Relaxed structures from a DFT study of N on Mo's site in free-standing monolayer MoSi2N4

They can include metastable forms and reference structures, such as a clean host or a free molecule. Learned potentials proposed many of the starting structures, and made any amorphous part.

A slab (Mo35N145Si72, charge -1), relaxed in rev-vdW-DF2:
252
Lattice="17.4158 0 0 -8.7079 15.0825 0 0 0 23" pbc="T T F"
N 1.478 0.853 7.938
N 4.361 0.839 8.024
N 7.259 0.838 8.021
N 10.16 0.835 8.018
N 13.066 0.832 8.021
N 15.97 0.825 8.013
N 0.001 3.338 8.049
N 11.612 3.348 8.016
N 14.516 3.343 8.022
N 2.907 3.358 8.024
N 5.808 3.353 8.022
N 8.71 3.352 8.019
N -1.452 5.853 8.026
N 1.449 5.856 8.027
N 4.355 5.867 8.021
N 7.258 5.867 8.019
N 10.159 5.865 8.016
N 13.061 5.862 8.016
N -2.908 8.376 8.016
N -0.007 8.372 8.017
N 2.896 8.373 8.017
N 5.804 8.382 8.018
N 8.706 8.382 8.016
N 11.607 8.38 8.016
N -4.365 10.898 8.026
N -1.461 10.891 8.017
N 1.439 10.886 8.013
N 4.34 10.884 8.008
N 7.254 10.899 8.021
N 10.153 10.9 8.022
N -5.817 13.414 8.049
N -2.912 13.409 8.027
N -0.009 13.404 8.017
N 2.888 13.399 8.008
N 5.78 13.392 7.974
N 8.699 13.418 8.013
Si 0.017 1.651 8.459
Si 2.915 1.683 8.534
Si 5.811 1.678 8.532
Si 8.712 1.675 8.527
Si 11.617 1.67 8.526
Si 14.521 1.664 8.541
Si -1.457 4.178 8.544
Si 1.457 4.184 8.548
Si 4.359 4.194 8.532
Si 7.261 4.192 8.528
Si 10.163 4.189 8.524
Si 13.065 4.183 8.524
Si -2.904 6.699 8.525
Si -0.003 6.697 8.53
Si 2.901 6.7 8.529
Si 5.807 6.708 8.527
Si 8.709 6.707 8.524
Si 11.611 6.703 8.523
Si -4.359 9.218 8.525
Si -1.457 9.214 8.525
Si 1.444 9.212 8.524
Si 4.348 9.215 8.524
Si 7.255 9.225 8.526
Si 10.155 9.223 8.524
Si -5.818 11.732 8.544
Si -2.91 11.731 8.53
Si -0.008 11.727 8.524
Si 2.893 11.725 8.518
Si 5.791 11.73 8.521
Si 8.702 11.744 8.541
Si -1.455 14.244 8.529
Si 1.446 14.24 8.524
Si 4.346 14.232 8.521
Si -7.27 14.272 8.458
Si -4.356 14.252 8.548
Si 7.224 14.226 8.557
N 0.132 1.52 10.238
N -7.326 14.436 10.237
N 2.924 1.688 10.272
N 5.812 1.68 10.272
N 8.713 1.677 10.268
N 11.617 1.672 10.265
N 14.55 1.66 10.273
N -1.436 4.165 10.281
N 1.457 4.185 10.285
N 4.361 4.194 10.272
N 7.262 4.193 10.268
N 10.165 4.191 10.265
N 13.071 4.184 10.264
N -2.9 6.701 10.265
N 0 6.701 10.269
N 2.903 6.703 10.269
N 5.809 6.707 10.268
N 8.712 6.708 10.265
N 11.613 6.705 10.264
N -4.355 9.221 10.265
N -1.455 9.215 10.266
N 1.445 9.213 10.265
N 4.347 9.212 10.265
N 7.257 9.225 10.265
N 10.159 9.228 10.264
N -2.905 11.732 10.269
N -0.007 11.727 10.265
N 2.886 11.721 10.26
N 5.779 11.716 10.26
N -5.819 11.756 10.28
N 8.712 11.771 10.273
N -1.452 14.245 10.269
N 1.444 14.241 10.265
N 4.328 14.229 10.26
N 7.15 14.183 10.257
N -4.355 14.252 10.285
N 0.625 0.361 10.931
Mo 5.812 0.004 11.518
Mo 8.709 0 11.513
Mo -1.413 2.482 11.538
Mo 4.363 2.519 11.517
Mo 7.264 2.517 11.515
Mo 10.168 2.514 11.511
Mo 13.081 2.502 11.507
Mo -2.896 5.02 11.509
Mo 0.005 5.028 11.52
Mo 2.91 5.031 11.518
Mo 5.812 5.032 11.515
Mo 8.715 5.032 11.512
Mo 11.618 5.026 11.509
Mo -4.352 7.542 11.509
Mo -1.452 7.54 11.512
Mo 1.45 7.54 11.514
Mo 4.354 7.542 11.513
Mo 7.261 7.549 11.511
Mo 10.162 7.549 11.509
Mo -5.808 10.064 11.509
Mo -2.904 10.056 11.512
Mo -0.004 10.052 11.512
Mo 2.894 10.051 11.511
Mo 5.8 10.053 11.509
Mo 8.707 10.078 11.507
Mo -7.265 12.619 11.538
Mo -4.35 12.573 11.52
Mo -1.453 12.568 11.514
Mo 1.444 12.564 11.512
Mo 4.332 12.556 11.509
Mo 7.221 12.6 11.511
Mo 5.814 15.036 11.511
Mo 2.898 15.079 11.509
Mo 1.451 2.516 11.553
Mo -5.804 15.081 11.553
N 7.165 14.192 12.734
N 2.903 1.676 12.777
N 5.813 1.681 12.763
N 8.715 1.677 12.758
N 11.619 1.674 12.753
N 14.544 1.669 12.753
N 0.01 1.838 12.79
N -1.449 4.189 12.758
N 1.461 4.206 12.77
N 4.363 4.194 12.763
N 7.265 4.194 12.759
N 10.167 4.191 12.756
N 13.071 4.183 12.753
N -2.902 6.7 12.754
N 0 6.705 12.761
N 2.905 6.707 12.761
N 5.81 6.709 12.758
N 8.713 6.709 12.756
N 11.613 6.705 12.754
N -4.356 9.219 12.754
N -1.454 9.215 12.758
N 1.446 9.215 12.76
N 4.35 9.215 12.757
N 7.259 9.226 12.753
N 10.158 9.228 12.752
N -5.804 11.734 12.758
N -2.901 11.73 12.761
N -0.004 11.728 12.76
N 2.888 11.723 12.761
N 5.781 11.718 12.757
N 8.717 11.762 12.753
N -7.111 14.171 12.79
N -4.335 14.245 12.77
N -1.447 14.245 12.761
N 1.448 14.242 12.757
N 4.33 14.231 12.757
Si 7.256 14.244 14.442
Si 0.008 1.687 14.481
Si 2.9 1.674 14.522
Si 5.809 1.677 14.505
Si 8.715 1.676 14.5
Si 11.622 1.673 14.494
Si 14.531 1.667 14.494
Si -1.439 4.185 14.509
Si 1.447 4.191 14.52
Si 4.357 4.192 14.505
Si 7.262 4.193 14.501
Si 10.166 4.19 14.498
Si 13.071 4.184 14.495
Si -2.901 6.701 14.496
Si 0.001 6.704 14.504
Si 2.905 6.707 14.503
Si 5.809 6.71 14.5
Si 8.712 6.709 14.498
Si 11.613 6.705 14.496
Si -4.355 9.219 14.496
Si -1.453 9.216 14.501
Si 1.451 9.218 14.503
Si 4.355 9.222 14.499
Si 7.259 9.228 14.494
Si 10.159 9.228 14.495
Si -5.803 11.744 14.509
Si -2.902 11.731 14.504
Si 0 11.73 14.503
Si 2.902 11.73 14.504
Si 5.802 11.74 14.498
Si 8.709 11.751 14.493
Si -7.243 14.246 14.481
Si -4.355 14.241 14.52
Si -1.447 14.245 14.503
Si 1.456 14.243 14.499
Si 4.361 14.237 14.498
N 1.455 0.84 15.013
N 4.362 0.84 15.015
N 7.263 0.839 15.007
N 10.166 0.838 15.003
N 13.069 0.836 14.997
N 15.976 0.834 14.991
N 14.519 3.348 15.002
N 2.909 3.357 15.015
N 5.812 3.355 15.009
N 8.714 3.354 15.005
N 11.616 3.351 15.002
N -1.452 5.868 15.005
N 1.455 5.874 15.012
N 4.359 5.871 15.007
N 7.261 5.87 15.005
N 10.162 5.867 15.003
N 13.063 5.864 15
N -2.905 8.378 15.003
N -0.001 8.38 15.008
N 2.903 8.382 15.008
N 5.809 8.385 15.003
N 8.71 8.385 15.001
N 11.609 8.381 15
N -4.352 10.892 15.005
N -1.451 10.891 15.008
N 1.449 10.891 15.01
N 4.351 10.892 15.011
N 7.259 10.9 14.997
N 10.159 10.9 15.002
N -2.893 13.406 15.012
N 0.003 13.406 15.008
N 2.9 13.404 15.011
N 5.801 13.404 15.024
N 8.71 13.419 14.99
N 0.005 3.371 15.062
N -5.786 13.402 15.061

A slab (Mo35N145Si72, charge -2, net moment 1 μB), relaxed in rev-vdW-DF2:
252
Lattice="17.4158 0 0 -8.7079 15.0825 0 0 0 23" pbc="T T F"
N 1.472 0.85 7.934
N 4.358 0.838 8.017
N 7.257 0.838 8.014
N 10.159 0.836 8.01
N 13.063 0.833 8.009
N 15.965 0.826 7.997
N -0.001 3.336 8.043
N 11.611 3.349 8.009
N 14.515 3.346 8.011
N 2.904 3.355 8.017
N 5.806 3.352 8.015
N 8.709 3.351 8.011
N -1.452 5.857 8.013
N 1.448 5.855 8.02
N 4.354 5.866 8.014
N 7.257 5.866 8.011
N 10.159 5.865 8.009
N 13.061 5.863 8.008
N -2.907 8.377 8.007
N -0.006 8.373 8.009
N 2.895 8.372 8.009
N 5.803 8.38 8.01
N 8.706 8.381 8.009
N 11.608 8.38 8.008
N -4.362 10.897 8.013
N -1.46 10.891 8.008
N 1.439 10.886 8.005
N 4.34 10.883 8
N 7.253 10.897 8.009
N 10.155 10.897 8.01
N -5.819 13.414 8.042
N -2.914 13.409 8.02
N -0.01 13.404 8.009
N 2.887 13.399 8
N 5.778 13.391 7.955
N 8.698 13.413 7.997
Si 0.01 1.647 8.465
Si 2.908 1.679 8.536
Si 5.807 1.676 8.531
Si 8.711 1.674 8.525
Si 11.617 1.669 8.525
Si 14.52 1.665 8.538
Si -1.457 4.18 8.542
Si 1.454 4.181 8.55
Si 4.355 4.191 8.531
Si 7.259 4.191 8.526
Si 10.163 4.188 8.523
Si 13.066 4.184 8.524
Si -2.903 6.699 8.522
Si -0.004 6.697 8.528
Si 2.899 6.699 8.528
Si 5.805 6.707 8.525
Si 8.709 6.707 8.523
Si 11.611 6.704 8.522
Si -4.358 9.218 8.522
Si -1.456 9.214 8.522
Si 1.445 9.212 8.522
Si 4.348 9.216 8.522
Si 7.254 9.226 8.525
Si 10.156 9.223 8.524
Si -5.817 11.731 8.542
Si -2.911 11.731 8.528
Si -0.007 11.728 8.522
Si 2.894 11.726 8.517
Si 5.792 11.734 8.518
Si 8.702 11.742 8.538
Si -1.457 14.244 8.527
Si 1.447 14.24 8.522
Si 4.35 14.232 8.519
Si -7.276 14.267 8.464
Si -4.36 14.251 8.549
Si 7.223 14.225 8.56
N 0.116 1.509 10.238
N 7.166 14.192 10.245
N -7.343 14.428 10.238
N 2.917 1.684 10.27
N 5.809 1.678 10.269
N 8.711 1.676 10.263
N 11.616 1.672 10.261
N 14.54 1.664 10.264
N -1.436 4.176 10.273
N 1.454 4.183 10.283
N 4.358 4.192 10.269
N 7.26 4.192 10.264
N 10.164 4.19 10.261
N 13.071 4.188 10.261
N -2.899 6.703 10.26
N 0 6.704 10.265
N 2.902 6.703 10.265
N 5.807 6.705 10.263
N 8.711 6.707 10.261
N 11.614 6.705 10.26
N -4.352 9.22 10.26
N -1.453 9.216 10.261
N 1.445 9.213 10.261
N 4.347 9.213 10.26
N 7.256 9.223 10.261
N 10.162 9.226 10.26
N -2.902 11.731 10.265
N -0.006 11.727 10.261
N 2.887 11.722 10.256
N 5.784 11.721 10.254
N -5.809 11.751 10.273
N 8.712 11.76 10.264
N -1.452 14.244 10.265
N 1.444 14.24 10.26
N 4.335 14.232 10.254
N -4.358 14.25 10.283
N 0.602 0.347 10.917
Mo 5.81 0.003 11.514
Mo 8.709 -0.001 11.509
Mo -1.418 2.49 11.529
Mo 4.357 2.516 11.514
Mo 7.261 2.516 11.511
Mo 10.167 2.513 11.507
Mo 13.08 2.504 11.503
Mo -2.894 5.024 11.507
Mo 0.003 5.031 11.517
Mo 2.907 5.03 11.514
Mo 5.809 5.031 11.511
Mo 8.714 5.031 11.507
Mo 11.618 5.026 11.506
Mo -4.351 7.543 11.506
Mo -1.451 7.541 11.509
Mo 1.45 7.542 11.511
Mo 4.354 7.543 11.509
Mo 7.26 7.548 11.507
Mo 10.162 7.548 11.506
Mo -5.804 10.064 11.507
Mo -2.902 10.055 11.509
Mo -0.003 10.053 11.509
Mo 2.895 10.051 11.507
Mo 5.799 10.057 11.504
Mo 8.709 10.076 11.503
Mo -7.261 12.609 11.529
Mo -4.349 12.57 11.517
Mo -1.452 12.567 11.511
Mo 1.444 12.564 11.507
Mo 4.337 12.559 11.504
Mo 7.239 12.599 11.506
Mo 2.901 15.076 11.504
Mo 5.823 15.052 11.506
Mo 1.441 2.511 11.554
Mo -5.813 15.075 11.554
N 11.618 1.673 12.748
N 14.534 1.661 12.748
N 13.07 4.186 12.749
N 7.258 9.225 12.748
N 10.16 9.226 12.749
N 8.706 11.757 12.748
N 7.187 14.204 12.731
N 2.899 1.673 12.777
N 5.811 1.68 12.76
N 8.714 1.677 12.754
N 0.015 1.83 12.789
N -1.449 4.196 12.76
N 1.459 4.207 12.767
N 4.36 4.192 12.76
N 7.263 4.193 12.755
N 10.166 4.191 12.751
N -2.902 6.703 12.753
N 0 6.708 12.759
N 2.904 6.707 12.757
N 5.809 6.708 12.754
N 8.712 6.708 12.751
N 11.614 6.705 12.751
N -4.353 9.218 12.753
N -1.452 9.216 12.756
N 1.447 9.216 12.757
N 4.35 9.216 12.753
N -5.799 11.729 12.76
N -2.898 11.728 12.759
N -0.003 11.728 12.757
N 2.89 11.724 12.755
N 5.787 11.722 12.751
N -7.116 14.18 12.789
N -4.335 14.243 12.767
N -1.447 14.244 12.757
N 1.448 14.241 12.753
N 4.337 14.233 12.751
Si 7.261 14.247 14.426
Si 0.007 1.681 14.471
Si 2.895 1.671 14.52
Si 5.806 1.675 14.499
Si 8.715 1.675 14.493
Si 11.624 1.671 14.487
Si 14.532 1.665 14.483
Si -1.438 4.184 14.505
Si 1.444 4.189 14.515
Si 4.354 4.191 14.499
Si 7.261 4.192 14.495
Si 10.167 4.189 14.491
Si 13.073 4.184 14.488
Si -2.9 6.702 14.493
Si 0 6.704 14.5
Si 2.904 6.707 14.497
Si 5.808 6.71 14.493
Si 8.712 6.71 14.491
Si 11.614 6.705 14.49
Si -4.354 9.22 14.493
Si -1.451 9.217 14.497
Si 1.452 9.219 14.497
Si 4.356 9.224 14.493
Si 7.259 9.231 14.487
Si 10.16 9.23 14.488
Si -5.804 11.745 14.505
Si -2.902 11.731 14.5
Si 0.001 11.731 14.497
Si 2.905 11.732 14.495
Si 5.805 11.745 14.489
Si 8.708 11.753 14.483
Si -7.248 14.248 14.471
Si -4.359 14.239 14.515
Si -1.448 14.244 14.497
Si 1.458 14.243 14.493
Si 4.366 14.238 14.489
N 1.457 0.841 15.026
N 4.362 0.839 15.017
N 7.263 0.839 15.007
N 10.165 0.838 15.002
N 13.068 0.836 14.998
N 15.973 0.836 14.997
N 14.518 3.349 15.003
N 2.908 3.358 15.017
N 5.811 3.355 15.009
N 8.713 3.353 15.004
N 11.616 3.351 15.001
N -1.451 5.871 15.01
N 1.455 5.874 15.013
N 4.358 5.87 15.007
N 7.261 5.869 15.004
N 10.162 5.867 15.002
N 13.063 5.864 15.002
N -2.903 8.379 15.005
N 0 8.382 15.01
N 2.904 8.382 15.008
N 5.808 8.384 15.002
N 8.71 8.384 15
N 11.61 8.381 15.001
N -4.349 10.891 15.01
N -1.449 10.892 15.01
N 1.45 10.892 15.01
N 4.352 10.893 15.009
N 7.258 10.899 14.998
N 10.159 10.898 15.003
N -2.893 13.405 15.013
N 0.003 13.407 15.007
N 2.901 13.405 15.008
N 5.802 13.405 15.027
N 8.71 13.415 14.997
N 0.005 3.371 15.066
N -5.786 13.401 15.066
